Relaxed surfaces of Zr4AsN3 (P63/mmc)

Miller indices refer to the conventional cell with roughly a = 3.3 Å, c = 23.2 Å. A slab's termination, or an adsorbate's site, needn't be the most stable one. Unless it was free, the lattice is the bulk crystal's, which may come from another functional.

A (10-10) slab with N4 beyond the crystal's formula (As8N28Zr32), relaxed in r2SCAN:
68
Lattice="3.3321 0 0 0 23.0559 0 0 0 27.5045" pbc="T T F"
N 1.666 13.899 7.912
N 1.666 20.685 7.912
As 0 17.292 7.976
Zr 0 12.928 8.628
Zr 0 21.656 8.628
N 0 2.641 8.803
N 0 8.887 8.803
Zr 1.666 15.484 9.223
Zr 1.666 19.1 9.223
Zr 1.666 3.688 9.338
Zr 1.666 7.84 9.338
N 1.666 11.6 9.668
N 1.666 22.984 9.668
As 0 5.764 10.115
Zr 0 1.231 10.372
Zr 0 10.296 10.372
N 0 14.23 10.353
N 0 20.353 10.353
N 1.666 2.592 11.256
N 1.666 8.936 11.256
As 1.666 17.292 11.314
Zr 1.666 12.949 11.466
Zr 1.666 21.635 11.466
Zr 0 3.878 12.27
Zr 0 7.649 12.27
N 0 11.551 12.348
N 0 23.033 12.348
Zr 0 15.428 12.354
Zr 0 19.156 12.354
As 1.666 5.764 13.179
Zr 1.666 1.359 13.264
Zr 1.666 10.169 13.264
N 1.666 14.173 13.354
N 1.666 20.411 13.354
N 0 2.645 14.15
N 0 8.883 14.15
Zr 0 12.887 14.241
Zr 0 21.697 14.241
As 0 17.292 14.326
N 1.666 0.023 15.157
Zr 1.666 3.9 15.151
Zr 1.666 7.628 15.151
N 1.666 11.505 15.157
Zr 1.666 15.406 15.235
Zr 1.666 19.177 15.235
Zr 0 1.421 16.039
Zr 0 10.107 16.039
As 0 5.764 16.191
N 0 14.12 16.249
N 0 20.464 16.249
Zr 1.666 12.759 17.132
Zr 1.666 21.824 17.132
N 1.666 2.702 17.151
N 1.666 8.825 17.151
As 1.666 17.292 17.39
N 0 0.072 17.837
N 0 11.456 17.837
Zr 0 15.216 18.166
Zr 0 19.368 18.166
Zr 0 3.956 18.281
Zr 0 7.572 18.281
N 1.666 14.169 18.701
N 1.666 20.415 18.701
Zr 1.666 1.4 18.877
Zr 1.666 10.128 18.877
As 1.666 5.764 19.529
N 0 2.371 19.593
N 0 9.157 19.593

A (10-10) slab with N6Zr2 beyond the crystal's formula (As8N30Zr34), relaxed in r2SCAN:
72
Lattice="3.3321 0 0 0 23.0559 0 0 0 29.4283" pbc="T T F"
N 0 11.294 7.966
Zr 1.666 10.332 8.654
N 1.666 14.056 8.808
N 1.666 20.695 8.876
As 0 17.31 8.969
Zr 0 12.944 9.253
N 0 8.889 9.589
Zr 0 21.671 9.583
N 0 2.652 9.765
Zr 1.666 15.483 10.22
Zr 1.666 19.116 10.194
Zr 1.666 3.689 10.315
Zr 1.666 7.772 10.44
N 1.666 11.531 10.451
N 1.666 22.994 10.624
As 0 5.759 11.109
Zr 0 1.239 11.336
N 0 14.231 11.325
N 0 20.372 11.315
Zr 0 10.239 11.473
N 1.666 2.59 12.224
N 1.666 8.927 12.289
Zr 1.666 12.909 12.312
As 1.666 17.308 12.297
Zr 1.666 21.649 12.425
Zr 0 3.871 13.248
Zr 0 7.666 13.266
N 0 11.581 13.297
Zr 0 15.422 13.301
Zr 0 19.165 13.312
N 0 23.035 13.31
Zr 1.666 1.358 14.222
As 1.666 5.751 14.155
Zr 1.666 10.167 14.246
N 1.666 14.145 14.211
N 1.666 20.418 14.304
N 0 2.638 15.125
N 0 8.911 15.217
Zr 0 12.889 15.182
Zr 0 21.698 15.206
As 0 17.305 15.273
N 1.666 0.021 16.118
Zr 1.666 3.891 16.116
Zr 1.666 7.634 16.127
N 1.666 11.475 16.132
Zr 1.666 15.39 16.163
Zr 1.666 19.185 16.18
Zr 0 1.407 17.004
As 0 5.748 17.131
Zr 0 10.147 17.116
N 0 14.129 17.14
N 0 20.466 17.204
Zr 1.666 12.817 17.955
N 1.666 2.684 18.113
N 1.666 8.824 18.104
Zr 1.666 21.817 18.092
As 1.666 17.296 18.319
N 0 0.062 18.805
N 0 11.524 18.977
Zr 0 15.283 18.988
Zr 0 19.367 19.113
Zr 0 3.939 19.234
Zr 0 7.573 19.208
N 1.666 20.404 19.663
Zr 1.666 1.385 19.845
N 1.666 14.167 19.84
Zr 1.666 10.112 20.175
As 1.666 5.746 20.459
N 0 2.36 20.552
N 0 9 20.62
Zr 0 12.724 20.774
N 1.666 11.762 21.462

A (10-10) slab with AsN5Zr2 beyond the crystal's formula (As8N26Zr30), relaxed in r2SCAN:
64
Lattice="3.3321 0 0 0 23.0559 0 0 0 27.5045" pbc="T T F"
N 1.666 14.05 7.952
As 0 17.524 8.1
N 0 2.617 8.736
N 0 8.959 8.749
Zr 0 13.05 8.656
Zr 1.666 3.64 9.29
Zr 1.666 7.9 9.261
Zr 1.666 15.601 9.278
N 1.666 11.696 9.644
Zr 1.666 19.125 9.624
N 1.666 22.949 9.831
As 0 5.79 9.991
Zr 0 1.043 10.154
Zr 0 10.362 10.325
N 0 14.315 10.403
N 0 20.252 10.567
N 1.666 2.59 11.2
N 1.666 8.994 11.193
Zr 1.666 21.635 11.425
Zr 1.666 13 11.483
As 1.666 17.313 11.457
Zr 0 3.876 12.172
Zr 0 7.692 12.173
N 0 11.584 12.341
N 0 23.008 12.352
Zr 0 15.429 12.452
Zr 0 19.128 12.584
As 1.666 5.794 13.037
Zr 1.666 1.352 13.165
Zr 1.666 10.188 13.232
N 1.666 14.165 13.424
N 1.666 20.478 13.427
N 0 2.578 14.077
N 0 8.891 14.08
Zr 0 12.867 14.272
Zr 0 21.703 14.339
As 0 17.262 14.467
Zr 1.666 3.928 14.92
Zr 1.666 7.627 15.052
N 1.666 0.048 15.152
N 1.666 11.472 15.164
Zr 1.666 15.364 15.332
Zr 1.666 19.18 15.333
As 0 5.743 16.047
Zr 0 10.056 16.022
Zr 0 1.421 16.08
N 0 14.062 16.312
N 0 20.466 16.305
N 1.666 2.804 16.937
N 1.666 8.741 17.102
Zr 1.666 12.694 17.179
Zr 1.666 22.013 17.351
As 1.666 17.266 17.514
N 0 0.106 17.674
Zr 0 3.931 17.88
N 0 11.36 17.86
Zr 0 7.455 18.226
Zr 0 15.156 18.244
Zr 0 19.416 18.215
Zr 1.666 10.005 18.848
N 1.666 14.097 18.755
N 1.666 20.439 18.769
As 1.666 5.532 19.405
N 0 9.006 19.552

A (10-10) slab with N8Zr4 beyond the crystal's formula (As6N26Zr28), relaxed in r2SCAN:
60
Lattice="3.3321 0 0 0 23.0559 0 0 0 26.5426" pbc="T T F"
N 0 0.231 7.967
N 0 11.297 7.967
Zr 1.666 1.199 8.651
Zr 1.666 10.329 8.651
N 1.666 14.046 8.83
N 1.666 20.538 8.83
As 0 17.292 9.023
Zr 0 12.934 9.262
Zr 0 21.649 9.262
N 0 2.641 9.568
N 0 8.887 9.568
Zr 1.666 15.467 10.246
Zr 1.666 19.117 10.246
N 1.666 0.014 10.449
Zr 1.666 3.765 10.438
Zr 1.666 7.763 10.438
N 1.666 11.514 10.449
As 0 5.764 11.093
N 0 14.219 11.337
N 0 20.365 11.337
Zr 0 1.327 11.475
Zr 0 10.201 11.475
N 1.666 2.625 12.319
N 1.666 8.903 12.319
Zr 1.666 12.927 12.326
As 1.666 17.292 12.349
Zr 1.666 21.657 12.326
Zr 0 3.914 13.231
Zr 0 7.614 13.231
N 0 0 13.271
N 0 11.528 13.271
Zr 0 15.442 13.311
Zr 0 19.142 13.311
Zr 1.666 1.399 14.217
As 1.666 5.764 14.193
Zr 1.666 10.129 14.217
N 1.666 14.153 14.224
N 1.666 20.431 14.224
Zr 0 12.855 15.068
Zr 0 21.729 15.068
N 0 2.691 15.206
N 0 8.837 15.206
As 0 17.292 15.45
N 1.666 11.542 16.093
Zr 1.666 15.293 16.104
Zr 1.666 19.291 16.104
N 1.666 23.042 16.093
Zr 1.666 3.939 16.296
Zr 1.666 7.589 16.296
N 0 14.169 16.975
N 0 20.415 16.975
Zr 0 1.406 17.281
Zr 0 10.122 17.281
As 0 5.764 17.52
N 1.666 2.518 17.713
N 1.666 9.01 17.713
Zr 1.666 12.727 17.892
Zr 1.666 21.857 17.892
N 0 11.759 18.575
N 0 22.825 18.575

A (10-10) slab with AsN5 beyond the crystal's formula (As8N26Zr28), relaxed in r2SCAN:
62
Lattice="3.3321 0 0 0 23.0559 0 0 0 26.5426" pbc="T T F"
N 0 0.347 7.961
N 0 11.181 7.961
As 1.666 5.764 8.105
Zr 1.666 1.308 8.633
Zr 1.666 10.22 8.633
N 1.666 13.949 8.773
N 1.666 20.634 8.773
As 0 17.292 8.963
Zr 0 12.837 9.231
Zr 0 21.747 9.231
N 0 2.724 9.637
N 0 8.804 9.637
Zr 1.666 15.419 10.135
Zr 1.666 19.165 10.135
Zr 1.666 4.021 10.166
Zr 1.666 7.507 10.166
N 1.666 0.109 10.428
N 1.666 11.418 10.428
N 0 14.185 11.268
N 0 20.398 11.268
As 0 5.764 11.394
Zr 0 1.408 11.505
Zr 0 10.12 11.505
As 1.666 17.292 12.206
Zr 1.666 12.836 12.264
Zr 1.666 21.747 12.264
N 1.666 2.688 12.367
N 1.666 8.84 12.367
Zr 0 15.41 13.201
Zr 0 19.174 13.201
N 0 0 13.271
Zr 0 3.882 13.342
Zr 0 7.646 13.342
N 0 11.528 13.271
N 1.666 14.216 14.176
N 1.666 20.368 14.176
Zr 1.666 1.308 14.279
As 1.666 5.764 14.336
Zr 1.666 10.22 14.279
Zr 0 12.936 15.037
Zr 0 21.648 15.037
As 0 17.292 15.149
N 0 2.657 15.274
N 0 8.871 15.274
N 1.666 11.637 16.115
N 1.666 22.946 16.115
Zr 1.666 3.891 16.408
Zr 1.666 7.637 16.408
Zr 1.666 15.549 16.376
Zr 1.666 19.035 16.376
N 0 14.252 16.905
N 0 20.332 16.905
Zr 0 1.309 17.312
Zr 0 10.219 17.312
As 0 5.764 17.579
N 1.666 2.421 17.77
N 1.666 9.107 17.77
Zr 1.666 12.836 17.91
Zr 1.666 21.748 17.91
As 1.666 17.292 18.438
N 0 11.875 18.582
N 0 22.709 18.582

A (10-10) slab with As2N4 beyond the crystal's formula (As10N28Zr32), relaxed in r2SCAN:
70
Lattice="3.3321 0 0 0 23.0559 0 0 0 27.5045" pbc="T T F"
As 1.666 5.764 6.775
N 1.666 13.834 7.916
N 1.666 20.75 7.916
As 0 17.292 7.988
Zr 0 12.831 8.626
Zr 0 21.753 8.626
N 0 2.754 8.739
N 0 8.774 8.739
Zr 1.666 3.963 8.766
Zr 1.666 7.564 8.766
Zr 1.666 15.419 9.199
Zr 1.666 19.165 9.199
N 1.666 0.022 9.66
N 1.666 11.506 9.66
As 0 5.764 10.171
Zr 0 1.416 10.306
Zr 0 10.112 10.306
N 0 14.16 10.314
N 0 20.423 10.314
As 1.666 17.292 11.274
N 1.666 2.615 11.388
N 1.666 8.913 11.388
Zr 1.666 12.888 11.454
Zr 1.666 21.696 11.454
Zr 0 3.894 12.245
Zr 0 7.634 12.245
N 0 0.032 12.334
N 0 11.496 12.334
Zr 0 15.403 12.302
Zr 0 19.181 12.302
Zr 1.666 1.341 13.295
As 1.666 5.764 13.258
Zr 1.666 10.187 13.295
N 1.666 14.186 13.368
N 1.666 20.398 13.368
N 0 2.658 14.137
N 0 8.87 14.137
Zr 0 12.869 14.209
As 0 17.292 14.246
Zr 0 21.715 14.209
Zr 1.666 3.875 15.203
Zr 1.666 7.653 15.203
N 1.666 11.56 15.171
N 1.666 23.024 15.171
Zr 1.666 15.422 15.26
Zr 1.666 19.162 15.26
Zr 0 1.36 16.051
Zr 0 10.168 16.051
N 0 14.143 16.117
N 0 20.441 16.117
As 0 5.764 16.23
N 1.666 2.632 17.19
N 1.666 8.896 17.19
Zr 1.666 12.944 17.198
Zr 1.666 21.64 17.198
As 1.666 17.292 17.334
N 0 11.549 17.844
N 0 23.034 17.844
Zr 0 3.891 18.305
Zr 0 7.637 18.305
Zr 0 15.491 18.738
Zr 0 19.092 18.738
N 1.666 14.282 18.765
N 1.666 20.301 18.765
Zr 1.666 1.303 18.878
Zr 1.666 10.225 18.878
As 1.666 5.764 19.517
N 0 2.306 19.588
N 0 9.222 19.588
As 0 17.292 20.73

A (10-10) slab with As2N6Zr2 beyond the crystal's formula (As8N24Zr26), relaxed in r2SCAN:
58
Lattice="3.3321 0 0 0 23.0559 0 0 0 26.5426" pbc="T T F"
As 1.666 5.953 7.931
N 0 11.227 7.967
Zr 1.666 10.249 8.625
N 1.666 13.989 8.805
N 1.666 20.796 8.851
As 0 17.329 8.979
Zr 0 12.865 9.247
N 0 8.844 9.625
Zr 0 21.783 9.568
N 0 2.824 9.694
Zr 1.666 4.007 9.797
Zr 1.666 7.517 10.123
Zr 1.666 19.195 10.125
Zr 1.666 15.449 10.175
N 1.666 11.442 10.434
N 1.666 0.08 10.572
Zr 0 1.464 11.256
As 0 5.726 11.286
N 0 14.22 11.307
N 0 20.441 11.292
Zr 0 10.126 11.497
As 1.666 17.347 12.233
N 1.666 2.656 12.346
Zr 1.666 12.856 12.276
N 1.666 8.824 12.351
Zr 1.666 21.798 12.35
Zr 0 19.194 13.236
N 0 0 13.271
Zr 0 3.862 13.307
Zr 0 7.607 13.281
N 0 11.528 13.271
Zr 0 15.449 13.262
Zr 1.666 1.258 14.193
N 1.666 14.232 14.191
N 1.666 20.4 14.196
As 1.666 5.709 14.31
Zr 1.666 10.2 14.267
Zr 0 12.93 15.046
N 0 8.836 15.236
N 0 2.614 15.251
As 0 17.33 15.257
Zr 0 21.592 15.286
N 1.666 22.976 15.97
N 1.666 11.614 16.108
Zr 1.666 3.861 16.418
Zr 1.666 7.607 16.368
Zr 1.666 15.538 16.42
Zr 1.666 19.049 16.745
N 0 20.232 16.848
N 0 14.212 16.918
Zr 0 1.273 16.974
Zr 0 10.191 17.295
As 0 5.727 17.563
N 1.666 2.26 17.691
N 1.666 9.067 17.738
Zr 1.666 12.807 17.917
N 0 11.828 18.576
As 1.666 17.103 18.611
